Relaxed structures from a DFT study of the reaction SiCl2(g) + Cl* → SiCl3* (insertion in a surface bond) at a surface Si atom on Cl-covered Si(001)-2×1, strained by −1.5% in its plane

They can include metastable forms and reference structures, such as a clean host or a free molecule. Learned potentials proposed many of the starting structures, and made any amorphous part.

A slab (Cl18H32Si113), relaxed in r2SCAN+rVV10 with the first 64 atoms held:
163
Lattice="15.1441 0 0 0 15.1441 0 0 0 27.5" pbc="T T F"
H 1.893 0.771 6
H 5.679 0.771 6
H 9.465 0.771 6
H 13.251 0.771 6
H 1.893 3.015 6
H 5.679 3.015 6
H 9.465 3.015 6
H 13.251 3.015 6
H 1.893 4.557 6
H 5.679 4.557 6
H 9.465 4.557 6
H 13.251 4.557 6
H 1.893 6.801 6
H 5.679 6.801 6
H 9.465 6.801 6
H 13.251 6.801 6
H 1.893 8.343 6
H 5.679 8.343 6
H 9.465 8.343 6
H 13.251 8.343 6
H 1.893 10.587 6
H 5.679 10.587 6
H 9.465 10.587 6
H 13.251 10.587 6
H 1.893 12.129 6
H 5.679 12.129 6
H 9.465 12.129 6
H 13.251 12.129 6
H 1.893 14.373 6
H 5.679 14.373 6
H 9.465 14.373 6
H 13.251 14.373 6
Si 1.893 1.893 6.98
Si 5.679 1.893 6.98
Si 9.465 1.893 6.98
Si 13.251 1.893 6.98
Si 1.893 5.679 6.98
Si 5.679 5.679 6.98
Si 9.465 5.679 6.98
Si 13.251 5.679 6.98
Si 1.893 9.465 6.98
Si 5.679 9.465 6.98
Si 9.465 9.465 6.98
Si 13.251 9.465 6.98
Si 1.893 13.251 6.98
Si 5.679 13.251 6.98
Si 9.465 13.251 6.98
Si 13.251 13.251 6.98
Si 0 1.893 8.354
Si 3.786 1.893 8.354
Si 7.572 1.893 8.354
Si 11.358 1.893 8.354
Si 0 5.679 8.354
Si 3.786 5.679 8.354
Si 7.572 5.679 8.354
Si 11.358 5.679 8.354
Si 0 9.465 8.354
Si 3.786 9.465 8.354
Si 7.572 9.465 8.354
Si 11.358 9.465 8.354
Si 0 13.251 8.354
Si 3.786 13.251 8.354
Si 7.572 13.251 8.354
Si 11.358 13.251 8.354
Si 3.815 0 9.726
Si 7.543 0 9.727
Si 11.388 0 9.726
Si 15.115 0 9.726
Si 3.815 3.786 9.725
Si 7.542 3.786 9.726
Si 11.388 3.786 9.725
Si 15.115 3.786 9.726
Si 3.814 7.572 9.725
Si 7.542 7.572 9.726
Si 11.389 7.572 9.725
Si 15.115 7.572 9.726
Si 3.815 11.358 9.726
Si 7.542 11.358 9.726
Si 11.389 11.359 9.725
Si 15.115 11.358 9.726
Si 1.893 0 11.028
Si 9.465 0 11.028
Si 1.893 3.787 11.028
Si 9.466 3.785 11.026
Si 1.893 7.572 11.028
Si 9.466 7.572 11.025
Si 1.893 11.358 11.029
Si 9.466 11.361 11.025
Si 5.679 0 11.17
Si 13.251 0 11.17
Si 5.678 3.785 11.168
Si 13.251 3.786 11.17
Si 5.678 7.572 11.168
Si 13.251 7.572 11.17
Si 5.678 11.359 11.169
Si 13.251 11.359 11.17
Si 1.893 1.894 12.369
Si 9.466 1.893 12.369
Si 1.893 5.68 12.37
Si 9.468 5.679 12.365
Si 1.893 9.465 12.37
Si 9.468 9.468 12.363
Si 1.893 13.252 12.37
Si 9.465 13.251 12.371
Si 5.677 1.893 12.577
Si 13.251 1.893 12.579
Si 5.674 5.678 12.574
Si 13.251 5.679 12.578
Si 5.675 9.465 12.575
Si 13.252 9.465 12.577
Si 5.678 13.251 12.578
Si 13.251 13.251 12.578
Si 7.652 5.672 13.842
Si 7.654 9.472 13.842
Si 0.082 1.893 13.854
Si 3.704 1.894 13.856
Si 7.653 1.891 13.852
Si 11.276 1.893 13.855
Si 0.082 5.678 13.854
Si 3.703 5.679 13.857
Si 11.276 5.677 13.855
Si 0.081 9.465 13.854
Si 3.704 9.464 13.857
Si 11.275 9.468 13.852
Si 7.653 13.25 13.856
Si 0.082 13.251 13.854
Si 3.704 13.251 13.855
Si 11.277 13.251 13.855
Si 0.689 0 15.088
Si 3.097 0 15.089
Si 8.261 -0.001 15.089
Si 10.669 0 15.089
Si 0.689 3.786 15.089
Si 3.097 3.786 15.092
Si 8.258 3.784 15.084
Si 10.666 3.785 15.091
Si 0.687 7.572 15.088
Si 3.095 7.571 15.093
Si 8.261 7.571 15.058
Si 10.669 7.574 15.085
Si 0.689 11.358 15.089
Si 3.097 11.358 15.09
Si 8.262 11.357 15.09
Si 10.669 11.358 15.09
Cl 3.807 0.002 17.019
Cl 7.551 0.002 17.019
Cl 11.378 0.001 17.019
Cl 15.123 0 17.018
Cl 3.806 3.791 17.021
Cl 7.531 3.797 17.009
Cl 11.369 3.791 17.023
Cl 15.119 3.786 17.018
Cl 3.798 7.569 17.025
Cl 7.492 7.595 16.981
Cl 11.36 7.589 17.022
Cl 15.114 7.572 17.015
Cl 7.556 11.346 17.021
Cl 3.808 11.358 17.019
Cl 11.375 11.353 17.02
Cl 15.122 11.357 17.018
Si 8.878 6.255 19.494
Cl 6.904 5.893 20.091
Cl 9.171 8.192 20.222
